Relaxed structures from a DFT study of Ga on Zn's site next to a vacancy of Zn in InGaZnO4 (P2/m); Ga and Zn ordered in rows

They can include metastable forms, forms that only their symmetry keeps from distorting, and reference structures, such as a clean host or a free molecule. Many lattices were held, and may come from another functional. Learned potentials proposed many of the starting structures, and made any amorphous part.

A supercell with the defect (25 Ga, 24 In, 96 O and 22 Zn atoms, net moment 1 μB), relaxed in HSE06:
167
Lattice="-6.6269 -7.6318 8.5523 -6.6422 7.5823 -8.6074 -3.3892 -9.5682 -8.6349" pbc="T T T"
Ga -10.036 -1.987 -17.161
O -9.843 -1.873 -15.119
Ga -8.374 -2.909 -14.659
O -13.335 -5.814 -12.83
O -6.723 -5.773 -12.794
O -8.381 -2.9 -12.758
O -9.992 -0.097 -12.765
O -9.99 -5.783 -12.693
O -11.635 -2.911 -12.674
O -8.309 2.81 -12.655
In -11.675 -4.91 -11.719
In -8.359 -4.837 -11.665
In -6.677 -1.95 -11.646
In -9.965 -1.944 -11.586
In -8.321 0.906 -11.643
O -11.7 -6.786 -10.696
O -6.72 -3.873 -10.669
O -8.376 -6.728 -10.562
O -10.05 -3.876 -10.584
O -8.328 -1.003 -10.63
Ga -13.364 -9.619 -8.654
Zn -11.676 -6.749 -8.709
Zn -5.052 -6.703 -8.689
Zn -6.686 -3.862 -8.68
Ga -8.37 -6.733 -8.614
Ga -10.038 -3.88 -8.613
Zn -8.329 -0.999 -8.636
Ga -5.021 -1 -8.587
Ga -6.666 1.854 -8.579
Ga -6.702 -9.59 -8.503
O -10.066 -1.995 -8.457
Ga -8.316 4.721 -8.472
O -13.4 -7.736 -8.437
O -6.751 -7.671 -8.444
O -8.421 -4.839 -8.443
O -6.681 3.723 -8.415
O -9.971 -7.662 -8.32
O -11.637 -4.806 -8.334
O -4.969 -4.774 -8.295
O -6.618 -1.927 -8.289
O -8.276 0.944 -8.284
O -13.408 -9.656 -6.528
O -6.806 -9.564 -6.533
O -15.066 -6.764 -6.535
O -8.39 -6.736 -6.471
O -10.051 -3.886 -6.475
O -11.698 -1.049 -6.463
O -8.346 4.619 -6.503
O -9.967 -9.559 -6.373
O -11.613 -6.698 -6.371
O -4.928 -6.685 -6.358
O -3.391 -3.859 -6.438
O -8.264 -0.967 -6.352
O -5.037 -1.019 -6.428
O -6.684 1.84 -6.425
O -13.255 -3.829 -6.348
O -6.606 -3.826 -6.341
O -9.933 1.877 -6.333
O -4.917 4.805 -6.32
Ga -8.323 -10.521 -6.184
Ga -9.987 -7.675 -6.179
Ga -11.649 -4.815 -6.156
Zn -11.676 -10.545 -6.114
Zn -13.342 -7.699 -6.125
Zn -6.665 -7.698 -6.089
Ga -3.354 -7.665 -6.057
Zn -8.334 -4.808 -6.081
Ga -4.985 -4.795 -6.139
Zn -9.985 -1.951 -6.052
Ga -6.64 -1.938 -6.131
Ga -8.298 0.932 -6.143
Zn -6.661 3.812 -6.051
Zn -3.337 -1.931 -5.996
Zn -4.985 0.921 -6.029
O -8.358 -10.515 -4.223
O -10.004 -7.67 -4.233
O -11.654 -4.815 -4.221
O -4.997 -4.808 -4.2
O -13.3 -1.94 -4.165
O -6.655 -1.94 -4.197
O -8.304 0.908 -4.202
O -9.995 -13.391 -4.11
O -11.659 -10.522 -4.121
O -13.306 -7.68 -4.134
O -6.657 -7.629 -4.096
O -8.31 -4.784 -4.098
O -9.957 -1.932 -4.078
O -11.626 0.894 -4.053
O -3.298 -1.912 -4.016
O -4.952 0.928 -4.043
In -11.67 -12.442 -3.134
In -8.347 -12.426 -3.139
In -10.014 -9.573 -3.114
In -6.744 -9.526 -3.114
In -11.652 -6.721 -3.12
In -8.344 -6.696 -3.099
In -5.021 -6.693 -3.067
In -13.304 -3.865 -3.066
In -9.98 -3.855 -3.093
In -6.661 -3.847 -3.094
In -8.302 -0.998 -3.078
In -9.958 1.849 -3.091
In -6.631 1.856 -3.067
In -3.332 -3.832 -3.023
In -11.624 -1.005 -3.031
In -4.977 -0.981 -3.02
In -3.322 1.877 -3.015
In -1.679 -0.97 -2.921
O -6.657 -11.452 -2.153
O -11.702 -14.34 -2.123
O -8.382 -8.609 -2.096
O -10.012 -5.772 -2.099
O -3.373 -5.771 -2.061
O -11.639 -2.935 -2.089
O -5.034 -2.916 -2.076
O -6.673 -0.049 -2.062
O -8.325 -14.314 -1.998
O -9.994 -11.478 -2.001
O -11.651 -8.62 -1.988
O -5.037 -8.635 -1.986
O -13.287 -5.79 -1.981
O -6.673 -5.751 -1.966
O -8.312 -2.904 -1.959
O -9.939 -0.035 -1.96
O -1.674 -2.894 -1.883
O -3.337 -0.006 -1.881
Ga -8.361 -14.34 -0.057
Ga -10.003 -11.478 -0.055
Zn -6.681 -11.458 -0.137
Zn -8.335 -8.607 -0.097
Zn -9.973 -5.766 -0.11
Zn -3.351 -5.73 -0.067
Zn -11.62 -2.926 -0.101
Zn -5.005 -2.894 -0.09
Zn -6.634 -0.038 -0.073
Ga -5.045 -8.619 -0.009
Ga -6.682 -5.766 -0.016
Ga -8.32 -2.911 -0.017
O -9.965 -15.317 0.096
O -8.388 -12.453 0.127
O -10.043 -9.604 0.146
O -11.622 -0.952 0.13
O -1.629 -0.943 0.086
O -11.683 -6.755 0.167
O -5.072 -6.744 0.159
O -6.717 -3.888 0.195
O -8.371 -1.029 0.183
O -6.637 -9.539 0.26
O -8.277 -6.679 0.284
O -9.918 -3.832 0.298
O -3.314 -3.8 0.277
O -4.944 -0.975 0.273
O -6.691 -5.783 2.155
O -8.337 -2.917 2.155
O -8.251 -8.571 2.253
O -9.889 -5.719 2.273
O -4.921 -2.842 2.295
Zn -8.324 -12.413 2.52
Ga -6.651 -9.539 2.503
Ga -8.285 -6.694 2.496
Ga -9.939 -3.832 2.452
Zn -6.627 -3.838 2.534
Ga -3.292 -3.797 2.453
Zn -4.991 -6.693 2.564
O -8.278 -6.716 4.442
In -6.631 -5.726 5.567
O -6.634 -7.633 6.643
